Relaxed surfaces of CaTi2O4 (Cmcm)

Miller indices refer to the conventional cell with roughly a = 3.1 Å, b = 9.7 Å, c = 10.0 Å. A slab's termination, or an adsorbate's site, needn't be the most stable one. Unless it was free, the lattice is the bulk crystal's, which may come from another functional.

A (130) slab with N added as an adsorbate (8 Ca, 1 N, 32 O and 16 Ti atoms), relaxed in RPBE with the first 32 atoms held:
57
Lattice="6.7959 0 0 0 10.2061 0 0 0 23.434" pbc="T T F"
O 1.861 7.655 6.293
Ca 6.284 7.655 6.301
O 4.411 6.149 6.675
O 4.411 9.16 6.675
O 0.347 5.173 6.998
Ti 2.278 5.873 7.041
Ti 2.278 9.437 7.041
O 0.347 10.136 6.998
Ti 5.187 0.556 7.428
Ti 5.187 4.547 7.428
O 3.062 0.997 7.505
O 5.722 2.552 7.536
O 3.062 4.106 7.505
Ca 1.349 2.552 7.668
Ca 4.262 7.655 8.616
O 6.578 7.655 8.6
Ti 0.271 5.749 9.004
O 2.32 6.272 8.951
O 2.32 9.037 8.951
Ti 0.271 9.56 9.004
O 5.077 0.018 9.331
O 5.077 5.085 9.331
Ti 3.09 0.671 9.619
Ti 3.09 4.432 9.619
O 1.017 1.083 9.718
O 1.017 4.02 9.718
O 3.557 2.552 9.993
Ca 5.955 2.552 10.013
Ca 1.992 7.655 10.92
O 4.39 7.655 10.941
O 0.135 6.186 11.216
O 0.135 9.123 11.216
Ti 4.999 5.767 11.437
Ti 4.995 9.42 11.45
O 2.913 5.117 11.583
O 2.899 10.115 11.598
Ti 0.944 0.656 11.942
O 5.715 3.976 11.856
Ti 0.904 4.436 11.878
O 5.681 1.149 12.03
O 1.464 2.544 12.305
Ca 3.837 2.662 12.416
O 4.919 6.145 13.333
Ti 2.896 5.744 13.469
O 2.278 7.632 13.508
O 4.959 9.182 13.456
Ti 2.827 9.674 13.533
O 0.876 4.931 13.746
O 0.877 0.075 13.934
Ti 5.779 0.818 13.951
O 3.587 1.062 14.211
Ca 6.614 7.402 14.24
O 3.51 4.171 14.345
Ti 5.599 4.603 14.591
O 6.132 2.465 14.731
Ca 1.648 2.723 14.677
N 5.974 5.713 15.798

A (130) slab with N added as an adsorbate (8 Ca, 1 N, 32 O and 16 Ti atoms), relaxed in RPBE with the first 32 atoms held:
57
Lattice="6.7959 0 0 0 10.2061 0 0 0 23.434" pbc="T T F"
O 1.861 7.655 6.293
Ca 6.284 7.655 6.301
O 4.411 6.149 6.675
O 4.411 9.16 6.675
O 0.347 5.173 6.998
Ti 2.278 5.873 7.041
Ti 2.278 9.437 7.041
O 0.347 10.136 6.998
Ti 5.187 0.556 7.428
Ti 5.187 4.547 7.428
O 3.062 0.997 7.505
O 5.722 2.552 7.536
O 3.062 4.106 7.505
Ca 1.349 2.552 7.668
Ca 4.262 7.655 8.616
O 6.578 7.655 8.6
Ti 0.271 5.749 9.004
O 2.32 6.272 8.951
O 2.32 9.037 8.951
Ti 0.271 9.56 9.004
O 5.077 0.018 9.331
O 5.077 5.085 9.331
Ti 3.09 0.671 9.619
Ti 3.09 4.432 9.619
O 1.017 1.083 9.718
O 1.017 4.02 9.718
O 3.557 2.552 9.993
Ca 5.955 2.552 10.013
Ca 1.992 7.655 10.92
O 4.39 7.655 10.941
O 0.135 6.186 11.216
O 0.135 9.123 11.216
Ti 4.967 5.851 11.383
Ti 4.936 9.565 11.421
O 2.895 0.023 11.604
O 2.907 5.142 11.593
Ti 0.849 0.701 11.908
O 5.693 1.129 11.898
Ti 0.947 4.406 11.919
O 5.67 3.956 11.987
O 1.398 2.542 12.225
Ca 3.718 2.471 12.518
O 4.986 6.154 13.377
O 2.331 7.661 13.393
O 4.938 9.171 13.434
Ti 2.982 9.495 13.44
Ti 2.859 5.594 13.52
Ca 6.723 7.759 13.55
O 0.911 0.006 13.667
O 0.874 5.151 13.849
Ti 5.832 4.32 13.893
O 3.698 4.111 14.209
O 3.432 0.817 14.541
Ti 5.503 0.643 14.603
O 6.13 2.61 14.563
Ca 1.344 1.487 15.415
N 6.286 0.206 16.036

A (130) slab with N added as an adsorbate (8 Ca, 1 N, 32 O and 16 Ti atoms), relaxed in RPBE with the first 32 atoms held:
57
Lattice="6.7959 0 0 0 10.2061 0 0 0 23.434" pbc="T T F"
O 1.861 7.655 6.293
Ca 6.284 7.655 6.301
O 4.411 6.149 6.675
O 4.411 9.16 6.675
O 0.347 5.173 6.998
Ti 2.278 5.873 7.041
Ti 2.278 9.437 7.041
O 0.347 10.136 6.998
Ti 5.187 0.556 7.428
Ti 5.187 4.547 7.428
O 3.062 0.997 7.505
O 5.722 2.552 7.536
O 3.062 4.106 7.505
Ca 1.349 2.552 7.668
Ca 4.262 7.655 8.616
O 6.578 7.655 8.6
Ti 0.271 5.749 9.004
O 2.32 6.272 8.951
O 2.32 9.037 8.951
Ti 0.271 9.56 9.004
O 5.077 0.018 9.331
O 5.077 5.085 9.331
Ti 3.09 0.671 9.619
Ti 3.09 4.432 9.619
O 1.017 1.083 9.718
O 1.017 4.02 9.718
O 3.557 2.552 9.993
Ca 5.955 2.552 10.013
Ca 1.992 7.655 10.92
O 4.39 7.655 10.941
O 0.135 6.186 11.216
O 0.135 9.123 11.216
Ti 4.808 5.725 11.337
Ti 4.808 9.584 11.337
O 2.851 0.046 11.636
O 2.851 5.057 11.636
Ti 0.963 0.61 11.941
Ti 0.963 4.493 11.941
O 5.61 1.144 12.003
O 5.61 3.959 12.003
Ca 3.663 2.552 12.223
O 1.383 2.552 12.297
O 2.255 7.655 13.262
Ca 6.671 7.655 13.266
O 4.971 6.146 13.356
O 4.971 9.163 13.356
O 0.696 0.289 13.793
O 0.696 4.814 13.793
Ti 5.513 1.041 14.022
Ti 5.513 4.062 14.022
Ti 3.316 6.255 14.211
Ti 3.316 9.055 14.211
O 3.666 0.838 14.579
O 3.666 4.265 14.579
Ca 1.694 2.552 14.666
O 6.214 2.552 14.989
N 3.668 7.655 15.353

A (130) slab (8 Ca, 32 O and 16 Ti atoms), relaxed in RPBE with the first 32 atoms held:
56
Lattice="6.7959 0 0 0 10.2061 0 0 0 23.434" pbc="T T F"
O 1.861 7.655 6.293
Ca 6.284 7.655 6.301
O 4.411 6.149 6.675
O 4.411 9.16 6.675
O 0.347 5.173 6.998
Ti 2.278 5.873 7.041
Ti 2.278 9.437 7.041
O 0.347 10.136 6.998
Ti 5.187 0.556 7.428
Ti 5.187 4.547 7.428
O 3.062 0.997 7.505
O 5.722 2.552 7.536
O 3.062 4.106 7.505
Ca 1.349 2.552 7.668
Ca 4.262 7.655 8.616
O 6.578 7.655 8.6
Ti 0.271 5.749 9.004
O 2.32 6.272 8.951
O 2.32 9.037 8.951
Ti 0.271 9.56 9.004
O 5.077 0.018 9.331
O 5.077 5.085 9.331
Ti 3.09 0.671 9.619
Ti 3.09 4.432 9.619
O 1.017 1.083 9.718
O 1.017 4.02 9.718
O 3.557 2.552 9.993
Ca 5.955 2.552 10.013
Ca 1.992 7.655 10.92
O 4.39 7.655 10.941
O 0.135 6.186 11.216
O 0.135 9.123 11.216
Ti 4.858 5.775 11.316
Ti 4.858 9.535 11.316
O 2.87 5.123 11.604
O 2.87 10.186 11.604
Ti 0.881 0.645 11.931
Ti 0.881 4.458 11.931
O 5.627 1.169 11.987
O 5.627 3.934 11.987
O 1.369 2.552 12.335
Ca 3.685 2.552 12.32
Ca 6.594 7.655 13.264
O 4.883 6.099 13.428
O 2.219 7.655 13.399
O 4.883 9.21 13.428
Ti 2.754 5.658 13.506
Ti 2.754 9.651 13.506
O 0.799 0.072 13.936
Ti 5.665 0.768 13.894
Ti 5.665 4.335 13.894
O 0.799 5.031 13.936
O 3.532 1.046 14.261
O 3.532 4.058 14.261
Ca 1.659 2.552 14.633
O 6.08 2.552 14.638
